Relaxed structures: I-42d ZnSnAs2(101) on P63/mmc WSe2(0001)

2 cells of ZnSnAs2(101) on 8 of WSe2(0001), with [010] along [1-100]; the film is strained by +0.8% and −2.3% in the plane and +0.9% along its normal. The learned potential PET-MAD placed the film on the substrate, for up to three pairs of terminations. DFT then relaxed up to 6 Å on each side of the interface, with the rest of the substrate held and the rest of the film rigid, and the same atoms of each slab alone.

The interface (40 As, 64 Se, 20 Sn, 32 W and 20 Zn atoms), relaxed in r2SCAN+rVV10:
176
Lattice="0 5.7146 0 -13.1973 0 0 0 0 67.2" pbc="T T F"
Se -11.541 0.946 7.432
Se -8.242 0.946 7.432
Se -4.942 0.946 7.432
Se -1.643 0.946 7.432
Se -13.191 3.803 7.432
Se -9.892 3.803 7.432
Se -6.592 3.803 7.432
Se -3.293 3.803 7.432
W -13.194 1.898 9.095
W -9.894 1.898 9.095
W -6.595 1.898 9.095
W -3.296 1.898 9.095
W -11.544 4.755 9.095
W -8.245 4.755 9.095
W -4.945 4.755 9.095
W -1.646 4.755 9.095
Se -11.544 0.945 10.756
Se -8.245 0.945 10.756
Se -4.945 0.945 10.756
Se -1.646 0.945 10.756
Se -13.193 3.803 10.756
Se -9.894 3.803 10.756
Se -6.595 3.803 10.756
Se -3.296 3.803 10.756
Se -9.898 1.905 14.072
Se -6.599 1.905 14.072
Se -3.299 1.905 14.072
Se 0 1.905 14.072
Se -11.548 4.762 14.072
Se -8.248 4.762 14.072
Se -4.949 4.762 14.072
Se -1.65 4.762 14.072
W -11.548 0.952 15.738
W -8.248 0.952 15.738
W -4.949 0.952 15.738
W -1.65 0.952 15.738
W -9.898 3.81 15.738
W -6.599 3.81 15.738
W -3.299 3.81 15.738
W 0 3.81 15.738
Se -9.898 1.905 17.404
Se -6.599 1.905 17.404
Se -3.299 1.905 17.404
Se 0 1.905 17.404
Se -11.548 4.762 17.404
Se -8.248 4.762 17.404
Se -4.949 4.762 17.404
Se -1.65 4.762 17.404
Se -11.548 0.952 20.613
Se -8.248 0.952 20.613
Se -4.949 0.952 20.613
Se -1.65 0.952 20.613
Se -9.898 3.81 20.613
Se -6.599 3.81 20.613
Se -3.299 3.81 20.613
Se 0 3.81 20.613
W -9.898 1.905 22.28
W -6.599 1.905 22.28
W -3.299 1.905 22.28
W 0 1.905 22.28
W -11.548 4.762 22.28
W -8.248 4.762 22.28
W -4.949 4.762 22.28
W -1.65 4.762 22.28
Se -11.548 0.952 23.946
Se -8.248 0.952 23.946
Se -4.949 0.952 23.946
Se -1.65 0.952 23.946
Se -9.898 3.81 23.946
Se -6.599 3.81 23.946
Se -3.299 3.81 23.946
Se 0 3.81 23.946
Se -11.511 2.842 27.211
Se -8.231 2.846 27.198
Se -4.923 2.844 27.173
Se -1.605 2.833 27.185
Se -13.146 5.702 27.193
Se -9.871 5.704 27.207
Se -6.583 5.707 27.175
Se -3.255 5.702 27.162
W -6.575 1.891 28.844
W -3.268 1.886 28.837
W -1.608 4.745 28.833
W -4.917 4.766 28.819
W -13.161 1.883 28.866
W -9.866 1.89 28.876
W -11.513 4.747 28.874
W -8.217 4.751 28.86
Se -11.518 2.84 30.542
Se -8.207 2.847 30.53
Se -1.632 2.843 30.511
Se -4.923 2.87 30.473
Se -13.173 5.693 30.531
Se -9.86 5.697 30.541
Se -6.557 5.704 30.514
Se -3.255 5.687 30.484
As -4.398 1.355 33.187
Zn -2.739 2.961 33.466
As -8.197 1.405 34.276
Zn -6.082 2.599 34.368
As -1.291 4.575 34.387
Sn -3.444 0.124 35.246
As -12.164 1.33 35.594
Sn -10.003 2.676 35.612
As -5.451 4.29 35.938
Sn -7.431 0.157 36.484
Sn -0.802 3.019 36.466
As -2.847 1.603 37.318
As -9.508 4.516 37.334
Zn -11.468 0.261 37.761
Zn -4.784 2.983 37.88
As -6.786 1.724 38.486
As -0.171 4.592 38.47
Zn -2.148 0.163 39.14
Zn -8.747 3.02 39.14
As -10.663 1.595 39.687
As -4.064 4.453 39.687
Sn -6.115 0.159 40.462
Sn -12.714 3.016 40.462
As -1.499 1.441 41.125
As -8.098 4.299 41.125
Sn -10.066 0.169 41.791
Sn -3.467 3.026 41.791
As -5.508 1.587 42.561
As -12.107 4.444 42.561
Zn -0.816 0.169 43.105
Zn -7.414 3.026 43.105
As -9.392 1.744 43.765
As -2.793 4.602 43.765
Zn -4.785 0.163 44.42
Zn -11.383 3.02 44.42
As -0.102 1.595 44.968
As -6.701 4.453 44.968
Sn -8.752 0.159 45.743
Sn -2.153 3.016 45.743
As -4.136 1.441 46.406
As -10.734 4.299 46.406
Sn -12.702 0.169 47.072
Sn -6.104 3.026 47.072
As -8.145 1.587 47.842
As -1.546 4.444 47.842
Zn -3.452 0.169 48.386
Zn -10.051 3.026 48.386
As -12.029 1.744 49.046
As -5.43 4.602 49.046
Zn -7.422 0.163 49.701
Zn -0.823 3.02 49.701
As -2.739 1.595 50.249
As -9.338 4.453 50.249
Sn -11.388 0.159 51.024
Sn -4.79 3.016 51.024
As -6.772 1.441 51.686
As -0.174 4.299 51.686
Sn -2.142 0.169 52.352
Sn -8.74 3.026 52.352
As -10.781 1.587 53.122
As -4.183 4.444 53.122
Zn -6.089 0.169 53.666
Zn -12.688 3.026 53.666
As -1.465 1.748 54.325
As -8.064 4.592 54.325
Zn -10.069 0.139 54.954
Zn -3.362 3.112 55.038
As -5.33 1.665 55.451
As -11.986 4.45 55.504
Sn -0.837 0.175 56.336
Sn -7.413 2.999 56.322
As -9.393 1.421 56.908
As -2.69 4.204 57.176
Sn -4.851 5.554 57.191
Sn -11.358 3.024 57.628
As -0.317 1.722 58.414
As -6.661 4.268 58.504
Zn -8.825 5.415 58.521
Zn -12.018 0.124 59.246
As -10.485 4.197 59.795

The strained slab of I-42d ZnSnAs2(101) alone (40 As, 20 Sn and 20 Zn atoms), relaxed in r2SCAN+rVV10:
80
Lattice="0 5.7146 0 -13.1973 0 0 0 0 40.32" pbc="T T F"
As -4.334 1.329 6.757
Zn -2.794 2.96 7.315
As -8.152 1.39 8.068
Zn -5.992 2.535 8.057
As -1.296 4.562 8.146
Sn -3.455 0.153 8.923
As -12.139 1.339 9.368
Sn -9.96 2.659 9.404
As -5.418 4.269 9.645
Sn -7.395 0.126 10.249
Sn -0.795 3.019 10.23
As -2.842 1.581 11.043
As -9.49 4.519 11.104
Zn -11.459 0.255 11.52
Zn -4.755 2.987 11.613
As -6.758 1.717 12.234
As -0.157 4.585 12.23
Zn -2.132 0.153 12.89
Zn -8.73 3.01 12.89
As -10.647 1.585 13.438
As -4.048 4.442 13.438
Sn -6.099 0.149 14.213
Sn -12.697 3.006 14.213
As -1.483 1.431 14.875
As -8.081 4.289 14.875
Sn -10.049 0.158 15.542
Sn -3.451 3.016 15.542
As -5.492 1.577 16.312
As -12.09 4.434 16.312
Zn -0.799 0.158 16.855
Zn -7.398 3.016 16.855
As -9.376 1.734 17.516
As -2.777 4.592 17.516
Zn -4.769 0.153 18.171
Zn -11.367 3.01 18.171
As -0.086 1.585 18.718
As -6.685 4.442 18.718
Sn -8.735 0.149 19.494
Sn -2.137 3.006 19.494
As -4.12 1.431 20.156
As -10.718 4.289 20.156
Sn -12.686 0.158 20.822
Sn -6.087 3.016 20.822
As -8.128 1.577 21.592
As -1.53 4.434 21.592
Zn -3.436 0.158 22.136
Zn -10.035 3.016 22.136
As -12.013 1.734 22.797
As -5.414 4.592 22.797
Zn -7.405 0.153 23.451
Zn -0.807 3.01 23.451
As -2.723 1.585 23.999
As -9.322 4.442 23.999
Sn -11.372 0.149 24.774
Sn -4.773 3.006 24.774
As -6.756 1.431 25.437
As -0.158 4.289 25.437
Sn -2.126 0.158 26.103
Sn -8.724 3.016 26.103
As -10.765 1.577 26.873
As -4.166 4.434 26.873
Zn -6.073 0.158 27.416
Zn -12.671 3.016 27.416
As -1.448 1.738 28.075
As -8.048 4.582 28.076
Zn -10.053 0.129 28.704
Zn -3.346 3.101 28.788
As -5.314 1.655 29.202
As -11.97 4.44 29.254
Sn -0.821 0.165 30.087
Sn -7.397 2.989 30.072
As -9.377 1.411 30.659
As -2.674 4.194 30.926
Sn -4.834 5.544 30.941
Sn -11.342 3.014 31.378
As -0.3 1.712 32.165
As -6.645 4.258 32.255
Zn -8.809 5.405 32.272
Zn -12.002 0.114 32.996
As -10.468 4.187 33.546
